Relaxed structures: NaNiSO4F

In NaNiSO4F, one Na atom in 4 was replaced by Li or Ca. All runs used one cell of 32 atoms, in which the atoms and the lattice relaxed.

Li substituting for Na in NaNiSO4F (C2/c), 1 in 4, spin-polarized, not the ground state, relaxed in r2SCAN:
32
Lattice="6.5663 0 0.014 -0.2947 -4.2108 -6.4256 -0.2947 4.2108 -6.4256" pbc="T T T"
F 5.226 -0.717 -11.264
O 2.596 -0.659 -10.247
Ni 4.493 -0.012 -9.632
O -0.175 0.582 -9.032
O 4.776 -1.828 -8.676
O 1.464 2.34 -8.7
S 3.736 -2.666 -8.023
Li 0.452 -1.445 -8.03
F 3.736 0.711 -8.023
S 0.452 1.481 -8.03
Na 3.736 2.827 -8.023
O 2.695 -1.828 -7.371
O 6.007 2.34 -7.346
O 4.367 -3.544 -7.007
O 1.08 0.582 -7.028
Ni -0.29 -4.177 -6.446
Ni 2.978 -0.012 -6.415
O 4.875 -0.659 -5.799
O 1.601 3.571 -5.839
O -0.016 -2.363 -5.474
O 3.254 1.842 -5.514
Na 5.54 1.384 -4.864
Na 2.225 -2.827 -4.757
S 5.525 -1.524 -4.789
F 2.245 -0.717 -4.783
S 2.241 2.687 -4.832
O 1.215 1.848 -4.161
O 4.511 -2.369 -4.107
O 6.165 -0.64 -3.782
Ni 1.49 0.034 -3.189
O 3.398 0.667 -2.614
F 0.747 0.881 -1.605

Li substituting for Na in NaNiSO4F (C2/c), 1 in 4, spin-polarized, not the ground state, relaxed in PBEsol:
32
Lattice="6.5601 0 -0.0035 -0.2773 -4.2051 -6.4209 -0.2773 4.2051 -6.4209" pbc="T T T"
F 5.247 -0.719 -11.271
O 2.631 -0.665 -10.239
Ni 4.517 -0.01 -9.637
O -0.16 0.584 -9.031
O 4.807 -1.802 -8.678
O 1.491 2.354 -8.703
S 3.753 -2.641 -8.028
Li 0.473 -1.442 -8.027
F 3.753 0.715 -8.028
S 0.473 1.492 -8.027
Na 3.753 2.834 -8.028
O 2.7 -1.802 -7.378
O 6.015 2.354 -7.354
O 4.386 -3.526 -7.003
O 1.107 0.584 -7.022
Ni -0.276 -4.171 -6.44
Ni 2.99 -0.01 -6.42
O 4.876 -0.665 -5.818
O 1.603 3.555 -5.843
O 0.007 -2.377 -5.481
O 3.27 1.818 -5.517
Na 5.545 1.374 -4.871
Na 2.239 -2.831 -4.764
S 5.534 -1.538 -4.805
F 2.26 -0.719 -4.785
S 2.25 2.667 -4.831
O 1.217 1.828 -4.152
O 4.514 -2.387 -4.119
O 6.181 -0.65 -3.792
Ni 1.5 0.035 -3.192
O 3.398 0.68 -2.632
F 0.751 0.876 -1.606

Ca substituting for Na in NaNiSO4F (C2/c), 1 in 4, spin-polarized, not the ground state, relaxed in r2SCAN:
32
Lattice="6.6061 0 0.111 -0.3914 -4.3427 -6.4304 -0.3914 4.3427 -6.4304" pbc="T T T"
F 5.064 -0.785 -11.133
O 2.374 -0.676 -10.117
Ni 4.325 0.035 -9.577
O -0.299 0.669 -9.027
O 1.354 2.414 -8.696
O 4.68 -1.908 -8.597
S 3.64 -2.78 -7.969
Ca 0.336 -1.433 -8.024
F 3.64 0.807 -7.969
S 0.336 1.581 -8.024
Na 3.64 2.943 -7.969
O 2.599 -1.908 -7.34
O 5.925 2.414 -7.241
O 0.972 0.669 -7.021
O 4.243 -3.638 -6.929
Ni 2.954 0.035 -6.36
Ni 6.208 4.305 -6.285
O 4.905 -0.676 -5.82
O 1.529 3.638 -5.749
O -0.065 -2.395 -5.607
O 3.17 1.916 -5.361
Na 2.232 -2.932 -4.813
S 5.514 -1.562 -4.788
F 2.215 -0.785 -4.804
Na 5.439 1.411 -4.694
S 2.157 2.781 -4.719
O 4.501 -2.427 -4.146
O 1.129 1.948 -4.011
O 6.141 -0.704 -3.758
Ni 1.463 -0.038 -3.222
O 3.427 0.705 -2.578
F 0.728 0.718 -1.594

Ca substituting for Na in NaNiSO4F (C2/c), 1 in 4, spin-polarized, not the ground state, relaxed in PBEsol:
32
Lattice="6.6043 0 0.0968 -0.3777 -4.3286 -6.4191 -0.3777 4.3286 -6.4191" pbc="T T T"
F 5.085 -0.777 -11.131
O 2.408 -0.682 -10.101
Ni 4.351 0.028 -9.568
O -0.287 0.665 -9.017
O 1.375 2.425 -8.691
O 4.704 -1.879 -8.596
S 3.656 -2.755 -7.963
Ca 0.353 -1.423 -8.012
F 3.656 0.798 -7.963
S 0.353 1.587 -8.012
Na 3.656 2.938 -7.963
O 2.608 -1.879 -7.33
O 5.936 2.425 -7.236
O 0.994 0.665 -7.006
O 4.264 -3.617 -6.918
Ni 2.96 0.028 -6.358
Ni 6.22 4.299 -6.288
O 4.903 -0.682 -5.826
O 1.528 3.621 -5.748
O -0.048 -2.405 -5.608
O 3.18 1.888 -5.37
Na 2.239 -2.928 -4.797
S 5.523 -1.571 -4.791
F 2.226 -0.777 -4.796
Na 5.45 1.4 -4.71
S 2.166 2.757 -4.717
O 4.509 -2.441 -4.138
O 1.133 1.924 -3.996
O 6.16 -0.707 -3.76
Ni 1.469 -0.03 -3.22
O 3.425 0.712 -2.589
F 0.731 0.722 -1.593
